Relaxed structures: Fm-3m Cu(100) on C2/m CoGe(100)

6 cells of Cu(100) on 2 of CoGe(100), with [011] along [001]; the film is strained by −2.2% and −3.7% in the plane and +3.6% along its normal. The learned potential PET-MAD placed the film on the substrate, for up to three pairs of terminations. DFT then relaxed up to 6 Å on each side of the interface, with the rest of the substrate held and the rest of the film rigid, and the same atoms of each slab alone.

The interface (Co24Cu42Ge24), relaxed in r2SCAN+rVV10:
90
Lattice="0 4.8611 0 -7.408 0 0 0 0 43.2" pbc="T T F"
Ge -3.707 3.121 7.509
Ge -0.003 3.121 7.509
Co -5.56 1.952 8.22
Co -1.856 1.952 8.22
Co -5.56 4.34 8.159
Co -1.856 4.34 8.159
Ge -3.707 0.685 8.867
Ge -0.003 0.685 8.867
Ge -5.557 3.181 10.246
Ge -1.853 3.181 10.246
Co -5.556 0.737 10.396
Co -1.852 0.737 10.396
Co -3.705 4.12 11.568
Co -0.001 4.12 11.568
Ge -3.705 1.685 11.713
Ge -0.001 1.685 11.713
Ge -5.556 4.174 13.008
Ge -1.852 4.174 13.008
Co -3.704 0.509 13.805
Co 0 0.509 13.805
Co -3.704 2.94 13.805
Co 0 2.94 13.805
Ge -5.556 1.706 14.601
Ge -1.852 1.706 14.601
Ge -3.704 4.174 15.899
Ge 0 4.174 15.899
Co -3.704 1.733 16.043
Co 0 1.733 16.043
Co -5.556 0.246 17.264
Co -1.852 0.246 17.264
Ge -5.556 2.667 17.408
Ge -1.852 2.667 17.408
Ge -7.406 0.262 18.728
Ge -3.706 0.263 18.729
Co -5.556 1.466 19.509
Co -1.852 1.471 19.486
Co -5.556 3.9 19.527
Co -1.852 3.887 19.488
Ge -7.402 2.652 20.258
Ge -3.71 2.652 20.259
Ge -1.852 0.294 21.541
Ge -5.557 0.321 21.637
Co -1.853 2.71 21.742
Co -5.556 2.689 21.792
Co -3.616 1.195 22.81
Co -0.091 1.196 22.812
Ge -3.667 3.684 22.898
Ge -0.037 3.682 22.896
Cu -1.876 2.496 24.453
Cu -1.873 0.119 24.624
Cu -6.782 2.445 24.837
Cu -4.394 2.448 24.818
Cu -6.792 0.052 24.879
Cu -4.37 0.057 24.868
Cu -3.08 1.283 26.585
Cu -0.677 1.275 26.594
Cu -3.079 3.691 26.564
Cu -0.684 3.686 26.571
Cu -5.579 1.261 26.672
Cu -5.581 3.681 26.664
Cu -1.88 0.05 28.446
Cu -6.831 0.045 28.462
Cu -4.333 0.047 28.462
Cu -6.83 2.477 28.469
Cu -4.334 2.479 28.469
Cu -1.88 2.483 28.462
Cu -5.583 1.264 30.307
Cu -3.114 1.264 30.307
Cu -0.644 1.264 30.307
Cu -5.583 3.694 30.307
Cu -3.114 3.694 30.307
Cu -0.644 3.694 30.307
Cu -6.817 0.049 32.129
Cu -4.347 0.049 32.129
Cu -1.878 0.049 32.129
Cu -6.817 2.479 32.129
Cu -4.347 2.479 32.129
Cu -1.878 2.479 32.129
Cu -5.583 1.262 33.964
Cu -3.114 1.262 33.964
Cu -0.644 1.262 33.964
Cu -5.583 3.693 33.964
Cu -3.114 3.693 33.964
Cu -0.644 3.693 33.964
Cu -6.817 0.047 35.752
Cu -4.347 0.047 35.752
Cu -1.878 0.047 35.752
Cu -6.817 2.478 35.752
Cu -4.347 2.478 35.752
Cu -1.878 2.478 35.752

The strained slab of Fm-3m Cu(100) alone (Cu42), relaxed in r2SCAN+rVV10:
42
Lattice="0 4.8611 0 -7.408 0 0 0 0 24" pbc="T T F"
Cu -6.819 0.048 6.556
Cu -4.35 0.048 6.556
Cu -1.88 0.048 6.556
Cu -6.819 2.479 6.556
Cu -4.35 2.479 6.556
Cu -1.88 2.479 6.556
Cu -5.585 1.264 8.344
Cu -3.116 1.264 8.344
Cu -0.647 1.264 8.344
Cu -5.585 3.694 8.344
Cu -3.116 3.694 8.344
Cu -0.647 3.694 8.344
Cu -6.821 0.049 10.177
Cu -4.351 0.049 10.177
Cu -1.882 0.049 10.177
Cu -6.821 2.479 10.177
Cu -4.351 2.479 10.177
Cu -1.882 2.479 10.177
Cu -5.586 1.264 11.999
Cu -3.116 1.264 11.999
Cu -0.647 1.264 11.999
Cu -5.586 3.695 11.999
Cu -3.116 3.695 11.999
Cu -0.647 3.695 11.999
Cu -6.819 0.05 13.821
Cu -4.35 0.05 13.821
Cu -1.881 0.05 13.821
Cu -6.819 2.48 13.821
Cu -4.35 2.48 13.821
Cu -1.881 2.48 13.821
Cu -5.586 1.263 15.656
Cu -3.116 1.263 15.656
Cu -0.647 1.263 15.656
Cu -5.586 3.693 15.656
Cu -3.116 3.693 15.656
Cu -0.647 3.693 15.656
Cu -6.819 0.048 17.444
Cu -4.35 0.048 17.444
Cu -1.881 0.048 17.444
Cu -6.819 2.478 17.444
Cu -4.35 2.478 17.444
Cu -1.881 2.478 17.444

The interface (Co24Cu42Ge24), relaxed in r2SCAN+rVV10:
90
Lattice="0 4.8611 0 -7.408 0 0 0 0 43.2" pbc="T T F"
Ge -5.56 3.108 7.524
Ge -1.855 3.108 7.524
Co -5.56 0.704 7.803
Co -1.856 0.704 7.803
Co -3.709 4.099 8.745
Co -0.005 4.099 8.745
Ge -3.708 1.676 8.901
Ge -0.004 1.676 8.901
Ge -5.559 4.182 10.208
Ge -1.855 4.182 10.208
Co -3.706 0.507 10.995
Co -0.002 0.507 10.995
Co -3.706 2.938 11.005
Co -0.002 2.938 11.005
Ge -5.558 1.703 11.783
Ge -1.854 1.703 11.783
Ge -3.704 4.174 13.086
Ge 0 4.174 13.086
Co -3.704 1.733 13.23
Co 0 1.733 13.23
Co -5.556 0.246 14.451
Co -1.852 0.246 14.451
Ge -5.556 2.667 14.595
Ge -1.852 2.667 14.595
Ge -3.704 0.273 15.893
Ge 0 0.273 15.893
Co -5.556 1.47 16.689
Co -1.852 1.47 16.689
Co -5.556 3.901 16.689
Co -1.852 3.901 16.689
Ge -3.704 2.667 17.486
Ge 0 2.667 17.486
Ge -5.53 0.288 18.778
Ge -1.881 0.287 18.778
Co -5.544 2.711 18.939
Co -1.864 2.71 18.94
Co -0.001 1.221 20.087
Co -3.706 1.236 20.164
Ge 0 3.648 20.214
Ge -3.706 3.609 20.33
Ge -5.52 1.254 21.615
Ge -1.893 1.258 21.613
Co -0.008 0.01 22.265
Co -7.406 2.402 22.3
Co -3.701 4.806 22.381
Co -3.716 2.305 22.751
Ge -5.596 3.681 22.865
Ge -1.82 3.659 22.854
Cu -4.878 0.678 24.609
Cu -2.44 0.748 24.573
Cu -7.357 1.055 24.593
Cu -0.03 3.478 24.654
Cu -4.933 3.079 24.963
Cu -2.558 3.153 24.952
Cu -6.211 1.996 26.624
Cu -1.212 2.033 26.581
Cu -6.198 4.469 26.58
Cu -1.248 4.502 26.576
Cu -3.705 1.898 26.662
Cu -3.727 4.401 26.666
Cu -4.965 0.767 28.482
Cu -2.467 0.775 28.479
Cu -0.017 0.803 28.469
Cu -4.959 3.197 28.466
Cu -2.473 3.204 28.46
Cu -0.016 3.241 28.456
Cu -6.187 1.998 30.315
Cu -3.718 1.998 30.315
Cu -1.248 1.998 30.315
Cu -6.187 4.428 30.315
Cu -3.718 4.428 30.315
Cu -1.248 4.428 30.315
Cu -4.952 0.783 32.137
Cu -2.482 0.783 32.137
Cu -0.013 0.783 32.137
Cu -4.952 3.214 32.137
Cu -2.482 3.214 32.137
Cu -0.013 3.214 32.137
Cu -6.187 1.996 33.972
Cu -3.718 1.996 33.972
Cu -1.249 1.996 33.972
Cu -6.187 4.427 33.972
Cu -3.718 4.427 33.972
Cu -1.249 4.427 33.972
Cu -4.952 0.781 35.76
Cu -2.482 0.781 35.76
Cu -0.013 0.781 35.76
Cu -4.952 3.212 35.76
Cu -2.482 3.212 35.76
Cu -0.013 3.212 35.76
